Relaxed surfaces of Zn2SeS (P-4m2)

Miller indices refer to the conventional cell with roughly a = 3.9 Å, c = 5.5 Å. A slab's termination, or an adsorbate's site, needn't be the most stable one. Unless it was free, the lattice is the bulk crystal's, which may come from another functional.

A (112) slab (10 S, 10 Se and 20 Zn atoms), relaxed in r2SCAN with the first 16 atoms held:
40
Lattice="5.5624 0 0 0 7.8664 0 0 0 31.7388" pbc="T T F"
S 2.781 1.966 12.919
Zn 1.391 3.883 12.87
Se 2.781 5.9 12.919
Zn 1.391 0.049 12.969
Zn 4.172 1.917 14.836
S 0 0 14.886
Se 0 3.933 14.886
Zn 4.172 5.949 14.936
Zn 1.391 7.817 16.803
Se 2.781 1.966 16.853
Zn 1.391 3.983 16.902
S 2.781 5.9 16.853
Se 0 0 18.819
S 0 3.933 18.819
Zn 4.172 5.85 18.77
Zn 4.172 2.016 18.869
Se 0.113 3.973 6.879
S 0.069 7.821 7.033
Zn 4.644 1.93 7.523
Zn 4.506 5.928 7.573
Zn 1.42 7.804 8.915
Se 2.778 1.979 9.025
Zn 1.363 3.99 8.969
S 2.777 5.884 9.067
Se 0.018 0.008 10.96
Zn 4.175 2.02 11.04
S 0.016 3.926 10.951
Zn 4.206 5.845 10.96
Zn 1.393 3.88 20.699
Zn 1.425 0.054 20.779
S 2.797 1.973 20.788
Se 2.799 5.892 20.779
S 5.558 0.016 22.672
Se 5.559 3.921 22.714
Zn 4.144 1.91 22.769
Zn 4.202 5.961 22.824
Zn 1.862 3.969 24.216
Zn 1.725 7.838 24.166
S 2.85 5.944 24.705
Se 2.894 1.926 24.86
